Relaxed structures from a DFT study of an adlayer of atomic Mo on Mo/N-terminated β-Mo2N(001)

They can include metastable forms and reference structures, such as a clean host or a free molecule. Learned potentials proposed many of the starting structures, and made any amorphous part.

A slab (Mo94N36), relaxed in rev-vdW-DF2 with the first 72 atoms held:
130
Lattice="12.0037 0 0 -3.0009 9.0027 0 0 0 27.5" pbc="T T F"
Mo 1.511 1.5 6
Mo 7.512 1.5 6
Mo -1.49 4.501 6
Mo 4.511 4.501 6
Mo 1.51 7.502 6
Mo 7.512 7.502 6
N 0.01 0 6.094
N 6.012 0 6.094
N 3.011 3.001 6.094
N 9.013 3.001 6.094
N 0.01 6.002 6.094
N 6.012 6.002 6.094
Mo 4.511 1.5 6.189
Mo 10.513 1.5 6.189
Mo 1.511 4.501 6.189
Mo 7.512 4.501 6.189
Mo -1.49 7.502 6.189
Mo 4.511 7.502 6.189
Mo 3.011 0 7.997
Mo 9.013 0 7.997
Mo 0.01 3.001 7.997
Mo 6.012 3.001 7.997
Mo 3.011 6.002 7.997
Mo 9.013 6.002 7.997
N 1.511 1.5 8.091
N 7.512 1.5 8.091
N -1.49 4.501 8.091
N 4.511 4.501 8.091
N 1.51 7.502 8.091
N 7.512 7.502 8.091
Mo 0.01 0 8.185
Mo 6.012 0 8.185
Mo 3.011 3.001 8.185
Mo 9.013 3.001 8.185
Mo 0.01 6.002 8.185
Mo 6.012 6.002 8.185
Mo 4.511 1.5 9.993
Mo 10.513 1.5 9.993
Mo 1.511 4.501 9.993
Mo 7.512 4.501 9.993
Mo -1.49 7.502 9.993
Mo 4.511 7.502 9.993
N 3.011 0 10.088
N 9.013 0 10.088
N 0.01 3.001 10.088
N 6.012 3.001 10.088
N 3.011 6.002 10.088
N 9.013 6.002 10.088
Mo 1.511 1.5 10.182
Mo 7.512 1.5 10.182
Mo -1.49 4.501 10.182
Mo 4.511 4.501 10.182
Mo 1.51 7.502 10.182
Mo 7.512 7.502 10.182
Mo 0.01 0 11.99
Mo 6.012 0 11.99
Mo 3.011 3.001 11.99
Mo 9.013 3.001 11.99
Mo 0.01 6.002 11.99
Mo 6.012 6.002 11.99
N 4.511 1.5 12.084
N 10.513 1.5 12.084
N 1.511 4.501 12.084
N 7.512 4.501 12.084
N -1.49 7.502 12.084
N 4.511 7.502 12.084
Mo 3.011 0 12.178
Mo 9.013 0 12.178
Mo 0.01 3.001 12.178
Mo 6.012 3.001 12.178
Mo 3.011 6.002 12.178
Mo 9.013 6.002 12.178
Mo 1.515 1.49 13.893
Mo 7.515 1.499 13.882
Mo -1.497 4.508 13.9
Mo 4.517 4.498 13.896
Mo 1.509 7.5 13.881
Mo 7.507 7.51 13.902
N 6.01 0.002 14.084
N 2.997 3.011 14.098
N 9.022 2.998 14.116
N -0.001 6.006 14.097
N 6.022 5.995 14.084
N -2.992 9.001 14.11
Mo 4.501 1.52 14.201
Mo 10.495 1.479 14.207
Mo 1.503 4.518 14.193
Mo 7.513 4.479 14.189
Mo -1.486 7.516 14.203
Mo 4.534 7.493 14.196
N 7.53 1.511 15.947
N 1.489 7.489 15.948
N 1.495 1.498 15.976
N 4.527 4.505 15.979
N 10.5 4.5 15.999
N 7.543 7.487 15.986
Mo 9.047 0.048 16.075
Mo -0.003 2.982 16.135
Mo 6.065 3.048 16.066
Mo 2.999 5.979 16.102
Mo -0.063 8.959 16.083
Mo 8.989 3.017 16.247
Mo 2.993 3.05 16.201
Mo -0.015 6.027 16.206
Mo 6.075 5.955 16.196
Mo 9.028 5.988 16.215
Mo 3.015 8.976 16.167
Mo 9.003 8.986 16.235
Mo 4.485 1.477 17.836
Mo 4.553 7.454 17.857
Mo 7.473 1.455 18.044
Mo 10.504 1.506 18.022
Mo 1.486 4.519 17.97
Mo 1.539 7.491 18.049
Mo 1.536 1.541 18.068
Mo 4.479 4.447 18.073
Mo -1.5 4.51 18.083
Mo 7.436 4.472 18.106
Mo 7.499 7.554 18.069
Mo -1.448 7.564 18.154
Mo 8.906 6.012 19.416
Mo 0.047 0.161 19.512
Mo 8.982 2.893 19.461
Mo 0.115 5.983 19.502
Mo 3.412 0.197 19.637
Mo 5.715 2.614 19.586
Mo 2.783 3.17 19.555
Mo 3.256 6.313 19.556
Mo 5.668 8.776 19.563
Mo 2.991 8.982 19.844

A slab (Mo96N36), relaxed in rev-vdW-DF2 with the first 72 atoms held:
132
Lattice="12.0037 0 0 -3.0009 9.0027 0 0 0 27.5" pbc="T T F"
Mo 1.511 1.5 6
Mo 7.512 1.5 6
Mo -1.49 4.501 6
Mo 4.511 4.501 6
Mo 1.51 7.502 6
Mo 7.512 7.502 6
N 0.01 0 6.094
N 6.012 0 6.094
N 3.011 3.001 6.094
N 9.013 3.001 6.094
N 0.01 6.002 6.094
N 6.012 6.002 6.094
Mo 4.511 1.5 6.189
Mo 10.513 1.5 6.189
Mo 1.511 4.501 6.189
Mo 7.512 4.501 6.189
Mo -1.49 7.502 6.189
Mo 4.511 7.502 6.189
Mo 3.011 0 7.997
Mo 9.013 0 7.997
Mo 0.01 3.001 7.997
Mo 6.012 3.001 7.997
Mo 3.011 6.002 7.997
Mo 9.013 6.002 7.997
N 1.511 1.5 8.091
N 7.512 1.5 8.091
N -1.49 4.501 8.091
N 4.511 4.501 8.091
N 1.51 7.502 8.091
N 7.512 7.502 8.091
Mo 0.01 0 8.185
Mo 6.012 0 8.185
Mo 3.011 3.001 8.185
Mo 9.013 3.001 8.185
Mo 0.01 6.002 8.185
Mo 6.012 6.002 8.185
Mo 4.511 1.5 9.993
Mo 10.513 1.5 9.993
Mo 1.511 4.501 9.993
Mo 7.512 4.501 9.993
Mo -1.49 7.502 9.993
Mo 4.511 7.502 9.993
N 3.011 0 10.088
N 9.013 0 10.088
N 0.01 3.001 10.088
N 6.012 3.001 10.088
N 3.011 6.002 10.088
N 9.013 6.002 10.088
Mo 1.511 1.5 10.182
Mo 7.512 1.5 10.182
Mo -1.49 4.501 10.182
Mo 4.511 4.501 10.182
Mo 1.51 7.502 10.182
Mo 7.512 7.502 10.182
Mo 0.01 0 11.99
Mo 6.012 0 11.99
Mo 3.011 3.001 11.99
Mo 9.013 3.001 11.99
Mo 0.01 6.002 11.99
Mo 6.012 6.002 11.99
N 4.511 1.5 12.084
N 10.513 1.5 12.084
N 1.511 4.501 12.084
N 7.512 4.501 12.084
N -1.49 7.502 12.084
N 4.511 7.502 12.084
Mo 3.011 0 12.178
Mo 9.013 0 12.178
Mo 0.01 3.001 12.178
Mo 6.012 3.001 12.178
Mo 3.011 6.002 12.178
Mo 9.013 6.002 12.178
Mo 1.498 1.51 13.886
Mo 7.514 1.501 13.913
Mo -1.491 4.497 13.889
Mo 4.503 4.509 13.894
Mo 1.517 7.496 13.888
Mo 7.504 7.509 13.897
N 3.013 2.996 14.099
N 9.016 2.996 14.103
N 0.009 6.005 14.079
N 6.019 5.994 14.087
N -2.995 9.002 14.108
N 3.026 8.991 14.114
Mo 4.538 1.495 14.188
Mo 10.528 1.507 14.198
Mo 1.504 4.493 14.206
Mo 7.505 4.481 14.223
Mo -1.486 7.522 14.195
Mo 4.504 7.481 14.193
N 1.506 1.493 15.964
N 7.53 1.477 16.001
N -1.495 4.485 15.966
N 4.515 4.503 15.975
N 1.527 7.51 15.961
N 7.502 7.515 15.986
Mo 3.032 0.017 16.063
Mo -0.019 2.961 16.084
Mo 5.999 2.983 16.067
Mo 3.051 6.045 16.108
Mo 9.019 5.989 16.078
Mo 9.03 0.009 16.229
Mo 11.976 0.032 16.223
Mo 9.061 2.947 16.214
Mo 3.033 2.985 16.2
Mo 0.007 5.995 16.164
Mo 5.987 6.024 16.181
Mo 3.063 8.957 16.235
Mo 7.474 4.489 17.848
Mo -1.467 7.538 17.83
Mo 4.518 1.479 17.912
Mo 1.48 4.513 17.875
Mo 1.515 1.525 18.074
Mo 7.498 1.491 18.096
Mo 10.561 1.545 18.122
Mo -1.504 4.526 18.076
Mo 4.505 4.494 18.086
Mo 4.531 7.417 18.108
Mo 1.492 7.494 18.059
Mo 7.556 7.456 18.093
Mo 9.186 0.096 19.48
Mo 5.663 2.8 19.647
Mo 0.341 3.253 19.612
Mo 8.773 3.332 19.563
Mo 2.77 5.625 19.632
Mo -0.285 6.299 19.602
Mo -2.683 8.664 19.62
Mo 3.111 8.692 19.564
Mo 3.178 0.361 19.68
Mo 6.405 5.685 19.657
Mo 3.009 2.99 19.883
Mo 9.054 6.017 19.871
